Relaxed structures from a DFT study of NiH(tmeda)Cl adsorbed on Al/Ni-terminated NiAl(110)

They can include metastable forms and reference structures, such as a clean host or a free molecule. Learned potentials proposed many of the starting structures, and made any amorphous part.

A slab (Al56C6ClH17N2Ni57), relaxed in rev-vdW-DF2 with the first 56 atoms held:
139
Lattice="14.112 0 0 -4.704 11.6418 0 0 0 25" pbc="T T F"
Ni 0 0 6
Ni 7.056 0 6
Al 4.704 0.832 6
Al 11.76 0.832 6
Ni 2.352 1.663 6
Ni 9.408 1.663 6
Al 0 2.495 6
Al 7.056 2.495 6
Ni 4.704 3.326 6
Ni 11.76 3.326 6
Al 2.352 4.158 6
Al 9.408 4.158 6
Ni 0 4.989 6
Ni 7.056 4.989 6
Al -2.352 5.821 6
Al 4.704 5.821 6
Ni 2.352 6.652 6
Ni 9.408 6.652 6
Al 0 7.484 6
Al 7.056 7.484 6
Ni -2.352 8.316 6
Ni 4.704 8.316 6
Al 2.352 9.147 6
Al 9.408 9.147 6
Ni 0 9.979 6
Ni 7.056 9.979 6
Al -2.352 10.81 6
Al 4.704 10.81 6
Ni 3.528 0 8.037
Ni 10.584 0 8.037
Al 1.176 0.832 8.037
Al 8.232 0.832 8.037
Ni 5.88 1.663 8.037
Ni 12.936 1.663 8.037
Al 3.528 2.495 8.037
Al 10.584 2.495 8.037
Ni 1.176 3.326 8.037
Ni 8.232 3.326 8.037
Al -1.176 4.158 8.037
Al 5.88 4.158 8.037
Ni 3.528 4.989 8.037
Ni 10.584 4.989 8.037
Al 1.176 5.821 8.037
Al 8.232 5.821 8.037
Ni -1.176 6.652 8.037
Ni 5.88 6.652 8.037
Al 3.528 7.484 8.037
Al 10.584 7.484 8.037
Ni 1.176 8.316 8.037
Ni 8.232 8.316 8.037
Al -1.176 9.147 8.037
Al 5.88 9.147 8.037
Ni -3.528 9.979 8.037
Ni 3.528 9.979 8.037
Al 1.176 10.81 8.037
Al 8.232 10.81 8.037
Ni 0.005 0.011 10.037
Ni 2.356 1.669 10.044
Ni 9.401 1.65 10.023
Al 7.046 2.481 10.049
Ni 4.702 3.32 10.036
Ni 0.007 5.002 10.028
Al 4.692 5.807 10.049
Ni 2.353 6.652 10.046
Al 0.013 7.495 10.047
Ni -2.353 8.315 10.05
Ni 4.7 8.301 10.037
Ni 0.006 9.979 10.039
Al -2.337 10.822 10.05
Ni 2.357 11.635 10.048
Al 4.707 0.829 10.068
Al 11.759 0.815 10.066
Al 0.004 2.499 10.068
Ni 11.757 3.325 10.072
Al 2.353 4.159 10.067
Al 9.424 4.164 10.114
Ni 7.061 4.985 10.05
Al 11.744 5.81 10.113
Ni 9.408 6.654 10.079
Al 7.063 7.474 10.094
Al 2.357 9.147 10.069
Al 9.411 9.142 10.096
Ni 7.078 9.939 10.084
Al 4.713 10.798 10.07
Ni 3.534 0.012 11.997
Ni 5.88 1.645 11.995
Ni 12.928 1.677 11.989
Ni 1.203 3.336 11.999
Ni 8.178 3.261 11.966
Ni 3.523 4.985 11.995
Ni 5.8 6.612 11.972
Ni -1.105 6.689 11.963
Ni 1.183 8.318 11.993
Ni 3.522 9.969 12
Ni -3.466 10.053 11.971
Ni 5.878 11.611 12.003
Al -1.119 4.159 12.147
Ni 10.608 4.958 12.148
Ni 8.23 8.309 12.103
Al 8.233 0.806 12.207
Al 1.176 0.864 12.193
Al 10.563 2.438 12.151
Al 3.538 2.493 12.203
Al 5.856 4.132 12.173
Al 1.191 5.822 12.211
Al 8.176 5.785 12.173
Al 3.51 7.484 12.205
Al 10.631 7.538 12.177
Al 5.859 9.13 12.173
Al -1.147 9.165 12.185
Al 1.176 10.806 12.202
Al 8.242 10.83 12.159
H 8.326 8.058 13.7
Ni 9.264 6.848 14.045
Cl 10.678 5.061 14.451
H -3.256 9.769 14.537
H 6.045 6.568 14.677
H 7.025 4.427 14.807
H 9.158 9.938 15.038
H -1.978 7.812 15.229
C 10.149 9.596 15.363
H 6.728 7.967 15.522
N 7.872 6.173 15.649
C 6.581 6.882 15.586
H 8.54 4.165 15.703
C 7.597 4.724 15.697
N 10.102 8.163 15.692
C -2.655 7.735 16.091
H -3.637 10.192 16.239
H -2.66 6.69 16.419
H 5.958 6.644 16.471
H 7.005 4.471 16.598
H 8.31 8.663 16.657
C 9.146 7.964 16.805
C 8.627 6.543 16.867
H -2.277 8.378 16.91
H 9.464 5.833 16.96
H 7.987 6.42 17.765
H 9.619 8.232 17.77

A slab (Al56C6ClH17N2Ni57), relaxed in rev-vdW-DF2 with the first 56 atoms held:
139
Lattice="14.112 0 0 -4.704 11.6418 0 0 0 25" pbc="T T F"
Ni 0 0 6
Ni 7.056 0 6
Al 4.704 0.832 6
Al 11.76 0.832 6
Ni 2.352 1.663 6
Ni 9.408 1.663 6
Al 0 2.495 6
Al 7.056 2.495 6
Ni 4.704 3.326 6
Ni 11.76 3.326 6
Al 2.352 4.158 6
Al 9.408 4.158 6
Ni 0 4.989 6
Ni 7.056 4.989 6
Al -2.352 5.821 6
Al 4.704 5.821 6
Ni 2.352 6.652 6
Ni 9.408 6.652 6
Al 0 7.484 6
Al 7.056 7.484 6
Ni -2.352 8.316 6
Ni 4.704 8.316 6
Al 2.352 9.147 6
Al 9.408 9.147 6
Ni 0 9.979 6
Ni 7.056 9.979 6
Al -2.352 10.81 6
Al 4.704 10.81 6
Ni 3.528 0 8.037
Ni 10.584 0 8.037
Al 1.176 0.832 8.037
Al 8.232 0.832 8.037
Ni 5.88 1.663 8.037
Ni 12.936 1.663 8.037
Al 3.528 2.495 8.037
Al 10.584 2.495 8.037
Ni 1.176 3.326 8.037
Ni 8.232 3.326 8.037
Al -1.176 4.158 8.037
Al 5.88 4.158 8.037
Ni 3.528 4.989 8.037
Ni 10.584 4.989 8.037
Al 1.176 5.821 8.037
Al 8.232 5.821 8.037
Ni -1.176 6.652 8.037
Ni 5.88 6.652 8.037
Al 3.528 7.484 8.037
Al 10.584 7.484 8.037
Ni 1.176 8.316 8.037
Ni 8.232 8.316 8.037
Al -1.176 9.147 8.037
Al 5.88 9.147 8.037
Ni -3.528 9.979 8.037
Ni 3.528 9.979 8.037
Al 1.176 10.81 8.037
Al 8.232 10.81 8.037
Ni 7.073 0.006 10.023
Ni 9.407 1.663 10.046
Al 7.069 2.507 10.049
Ni 11.753 3.325 10.039
Ni -0.01 5 10.034
Ni 7.054 4.992 10.043
Ni 2.353 6.662 10.043
Ni 9.4 6.652 10.036
Ni 4.705 8.315 10.046
Ni -0.001 9.976 10.025
Ni 7.042 9.967 10.024
Al 4.708 0.836 10.082
Al 11.752 0.828 10.057
Ni 2.362 1.667 10.126
Al -0.004 2.498 10.062
Ni 4.702 3.325 10.065
Al 2.351 4.168 10.064
Al 9.408 4.161 10.073
Al 4.706 5.823 10.07
Al 11.752 5.824 10.073
Al -0.002 7.483 10.071
Al 7.053 7.481 10.069
Ni -2.363 8.332 10.069
Al 9.407 9.147 10.092
Al 2.355 9.151 10.069
Al -2.366 10.81 10.068
Al 4.704 10.808 10.071
Ni -4.693 11.641 10.064
Ni 10.575 0.004 11.993
Ni 5.943 1.704 11.957
Ni 12.91 1.666 11.974
Ni 1.168 3.348 11.965
Ni 8.233 3.327 11.995
Ni 3.527 4.999 11.99
Ni 10.578 4.984 12.003
Ni -1.187 6.66 12
Ni 5.877 6.66 12.001
Ni 1.18 8.316 11.995
Ni 8.203 8.298 12.001
Ni 3.534 9.979 11.998
Ni -1.152 11.557 11.973
Ni -3.529 9.964 12.093
Al 1.202 10.82 12.138
Al 8.196 10.794 12.112
Al 8.239 0.83 12.206
Al 1.131 0.852 12.216
Al 10.579 2.497 12.2
Al -1.179 4.16 12.192
Al 5.886 4.176 12.199
Al 1.17 5.825 12.197
Al 8.227 5.816 12.202
Al 3.526 7.487 12.197
Al 10.561 7.465 12.177
Al -1.158 9.141 12.168
Al 5.874 9.151 12.204
Al 3.537 2.514 12.282
H -3.324 10.1 13.695
Ni -2.5 11.373 14.081
Cl 3.455 1.672 14.477
H 13.056 0.405 14.628
H -1.197 8.331 14.85
H 0.503 9.897 14.866
H 8.737 10.347 15.037
H 0.437 2.174 15.227
C 8.76 11.383 15.404
H -2.779 8.624 15.591
N 0.736 0.139 15.715
C -1.704 8.807 15.702
N -1.404 10.251 15.706
C 0.062 10.416 15.728
H 0.32 11.481 15.673
C 0.713 1.567 16.1
H 8.116 11.467 16.302
H 1.701 1.892 16.443
H -1.34 8.327 16.633
H -3.895 9.943 16.723
H 0.489 9.98 16.653
C -3.485 10.955 16.847
H -0.026 1.727 16.909
C -1.973 10.898 16.907
H 3.152 0.272 16.968
H -1.658 10.353 17.822
H -3.886 11.348 17.802

A slab (Al56C6ClH17N2Ni57), relaxed in rev-vdW-DF2 with the first 56 atoms held:
139
Lattice="14.112 0 0 -4.704 11.6418 0 0 0 25" pbc="T T F"
Ni 0 0 6
Ni 7.056 0 6
Al 4.704 0.832 6
Al 11.76 0.832 6
Ni 2.352 1.663 6
Ni 9.408 1.663 6
Al 0 2.495 6
Al 7.056 2.495 6
Ni 4.704 3.326 6
Ni 11.76 3.326 6
Al 2.352 4.158 6
Al 9.408 4.158 6
Ni 0 4.989 6
Ni 7.056 4.989 6
Al -2.352 5.821 6
Al 4.704 5.821 6
Ni 2.352 6.652 6
Ni 9.408 6.652 6
Al 0 7.484 6
Al 7.056 7.484 6
Ni -2.352 8.316 6
Ni 4.704 8.316 6
Al 2.352 9.147 6
Al 9.408 9.147 6
Ni 0 9.979 6
Ni 7.056 9.979 6
Al -2.352 10.81 6
Al 4.704 10.81 6
Ni 3.528 0 8.037
Ni 10.584 0 8.037
Al 1.176 0.832 8.037
Al 8.232 0.832 8.037
Ni 5.88 1.663 8.037
Ni 12.936 1.663 8.037
Al 3.528 2.495 8.037
Al 10.584 2.495 8.037
Ni 1.176 3.326 8.037
Ni 8.232 3.326 8.037
Al -1.176 4.158 8.037
Al 5.88 4.158 8.037
Ni 3.528 4.989 8.037
Ni 10.584 4.989 8.037
Al 1.176 5.821 8.037
Al 8.232 5.821 8.037
Ni -1.176 6.652 8.037
Ni 5.88 6.652 8.037
Al 3.528 7.484 8.037
Al 10.584 7.484 8.037
Ni 1.176 8.316 8.037
Ni 8.232 8.316 8.037
Al -1.176 9.147 8.037
Al 5.88 9.147 8.037
Ni -3.528 9.979 8.037
Ni 3.528 9.979 8.037
Al 1.176 10.81 8.037
Al 8.232 10.81 8.037
Ni 2.366 1.675 10.024
Ni 9.409 1.666 10.025
Ni 4.703 3.327 10.046
Ni 0.008 4.991 10.036
Ni 7.054 4.98 10.043
Ni 9.419 6.641 10.034
Ni 2.354 6.651 10.043
Ni -2.345 8.317 10.039
Al 2.339 9.135 10.049
Ni 0.001 9.979 10.046
Ni 2.335 11.636 10.023
Ni 14.1 0.002 10.064
Al 4.704 0.834 10.071
Al 11.774 0.832 10.069
Al 0 2.495 10.091
Al 7.053 2.491 10.069
Ni 11.771 3.31 10.069
Al 2.356 4.161 10.069
Al 9.41 4.159 10.071
Al -2.344 5.818 10.073
Al 4.702 5.819 10.07
Al 0 7.481 10.073
Al 7.057 7.474 10.064
Ni 4.706 8.317 10.064
Al 9.412 9.144 10.062
Ni 7.046 9.975 10.127
Al -2.344 10.814 10.057
Al 4.7 10.806 10.081
Ni 10.559 0.084 11.974
Ni 5.874 1.663 11.998
Ni 1.204 3.344 12.001
Ni 8.228 3.326 11.995
Ni 3.531 4.983 12.001
Ni 10.595 4.983 12
Ni 5.88 6.644 11.989
Ni -1.17 6.658 12.003
Ni 1.174 8.315 11.995
Ni 8.24 8.295 11.964
Ni 3.467 9.94 11.957
Ni -3.503 9.976 11.975
Ni -1.167 11.638 11.993
Al 1.212 0.848 12.11
Al 8.206 0.822 12.139
Ni 12.936 1.679 12.092
Al 3.534 2.492 12.204
Al 10.565 2.501 12.169
Al -1.153 4.178 12.177
Al 5.882 4.156 12.197
Al 1.181 5.827 12.202
Al 8.238 5.817 12.197
Al 3.522 7.467 12.2
Al 10.587 7.482 12.192
Al -1.171 9.145 12.2
Al 1.169 10.812 12.206
Al 8.277 10.792 12.216
Al 5.87 9.13 12.284
H 12.719 1.556 13.694
Ni 11.91 0.273 14.082
Cl 5.976 9.962 14.482
H -3.634 11.299 14.627
H 8.892 1.718 14.87
H 10.575 3.3 14.854
H 0.655 1.35 15.038
H 9.014 9.504 15.218
C 0.651 0.313 15.404
H 12.16 3.023 15.594
H 9.089 0.135 15.674
C 9.338 1.202 15.731
N 10.801 1.381 15.709
C 11.087 2.829 15.705
N 8.681 11.532 15.715
C 8.729 10.103 16.094
H 1.296 0.24 16.302
H 7.747 9.76 16.436
H 10.72 3.304 16.637
H 8.906 1.632 16.657
H 13.287 1.721 16.734
C 11.377 0.739 16.909
C 12.89 0.703 16.851
H 9.472 9.952 16.901
H 6.266 11.36 16.968
H 13.295 0.31 17.804
H 11.055 1.278 17.825

A slab (Al56C6ClH17N2Ni57), relaxed in rev-vdW-DF2 with the first 56 atoms held:
139
Lattice="14.112 0 0 -4.704 11.6418 0 0 0 25" pbc="T T F"
Ni 0 0 6
Ni 7.056 0 6
Al 4.704 0.832 6
Al 11.76 0.832 6
Ni 2.352 1.663 6
Ni 9.408 1.663 6
Al 0 2.495 6
Al 7.056 2.495 6
Ni 4.704 3.326 6
Ni 11.76 3.326 6
Al 2.352 4.158 6
Al 9.408 4.158 6
Ni 0 4.989 6
Ni 7.056 4.989 6
Al -2.352 5.821 6
Al 4.704 5.821 6
Ni 2.352 6.652 6
Ni 9.408 6.652 6
Al 0 7.484 6
Al 7.056 7.484 6
Ni -2.352 8.316 6
Ni 4.704 8.316 6
Al 2.352 9.147 6
Al 9.408 9.147 6
Ni 0 9.979 6
Ni 7.056 9.979 6
Al -2.352 10.81 6
Al 4.704 10.81 6
Ni 3.528 0 8.037
Ni 10.584 0 8.037
Al 1.176 0.832 8.037
Al 8.232 0.832 8.037
Ni 5.88 1.663 8.037
Ni 12.936 1.663 8.037
Al 3.528 2.495 8.037
Al 10.584 2.495 8.037
Ni 1.176 3.326 8.037
Ni 8.232 3.326 8.037
Al -1.176 4.158 8.037
Al 5.88 4.158 8.037
Ni 3.528 4.989 8.037
Ni 10.584 4.989 8.037
Al 1.176 5.821 8.037
Al 8.232 5.821 8.037
Ni -1.176 6.652 8.037
Ni 5.88 6.652 8.037
Al 3.528 7.484 8.037
Al 10.584 7.484 8.037
Ni 1.176 8.316 8.037
Ni 8.232 8.316 8.037
Al -1.176 9.147 8.037
Al 5.88 9.147 8.037
Ni -3.528 9.979 8.037
Ni 3.528 9.979 8.037
Al 1.176 10.81 8.037
Al 8.232 10.81 8.037
Ni 2.342 1.673 10.027
Ni 9.407 1.663 10.043
Ni 4.708 3.336 10.04
Ni 11.753 3.326 10.037
Ni 7.058 4.987 10.046
Ni 2.355 6.65 10.025
Ni 9.398 6.64 10.028
Ni 4.719 8.32 10.029
Ni 7.057 9.978 10.046
Ni 9.4 11.637 10.039
Al 4.705 0.842 10.061
Al 11.759 0.834 10.073
Al -0.01 2.494 10.069
Al 7.06 2.496 10.069
Al 2.353 4.154 10.069
Al 9.406 4.154 10.07
Ni -0.011 5.002 10.064
Al -2.349 5.822 10.098
Al 4.71 5.825 10.069
Al -0.01 7.484 10.068
Al 7.058 7.481 10.074
Ni -2.34 8.309 10.064
Al 2.357 9.148 10.084
Al 9.401 9.139 10.057
Ni 0.013 9.983 10.124
Al -2.357 10.811 10.062
Al 4.716 10.819 10.052
Ni 2.35 11.638 10.065
Ni 3.523 0.025 11.955
Ni 10.585 -0.001 11.995
Ni 5.881 1.669 11.986
Ni 12.931 1.657 12.002
Ni 1.163 3.325 11.99
Ni 8.23 3.329 12
Ni 3.54 4.988 11.991
Ni 10.558 4.97 12.002
Ni 5.887 6.65 12
Ni 1.204 8.225 11.984
Ni 8.227 8.32 11.998
Ni -3.559 9.978 11.976
Ni 3.584 10.012 11.963
Ni -1.157 6.645 12.099
Al 10.554 7.469 12.126
Al 1.175 0.832 12.184
Al 8.238 0.844 12.201
Al 3.523 2.499 12.193
Al 10.58 2.488 12.202
Al -1.196 4.139 12.177
Al 5.881 4.156 12.198
Al 1.202 5.805 12.15
Al 8.228 5.822 12.204
Al 3.551 7.49 12.162
Al 5.887 9.144 12.205
Al -1.223 9.169 12.2
Al 8.226 10.812 12.202
Al 1.188 10.818 12.293
H -0.909 6.781 13.697
Ni -0.165 8.103 14.086
Cl 0.986 10.094 14.513
H 1.97 5.441 14.723
H 10.708 7.826 14.798
H -2.78 10.044 14.772
H 0.277 5.025 15.114
H 2.851 7.607 15.291
C 1.183 5.522 15.487
H -2.423 6.545 15.534
C -2.757 7.582 15.652
N -1.617 8.521 15.671
C -2.168 9.893 15.673
H -1.351 10.624 15.667
N 0.907 6.938 15.776
C 2.178 7.582 16.16
H 1.54 4.992 16.395
H 2.008 8.614 16.483
H 10.755 7.681 16.578
H -2.8 10.05 16.569
H -0.779 6.187 16.77
C -0.066 7.016 16.887
C -0.809 8.336 16.898
H 2.664 7.017 16.98
H -0.102 9.177 16.956
H -1.463 8.388 17.792
H 0.443 6.864 17.86
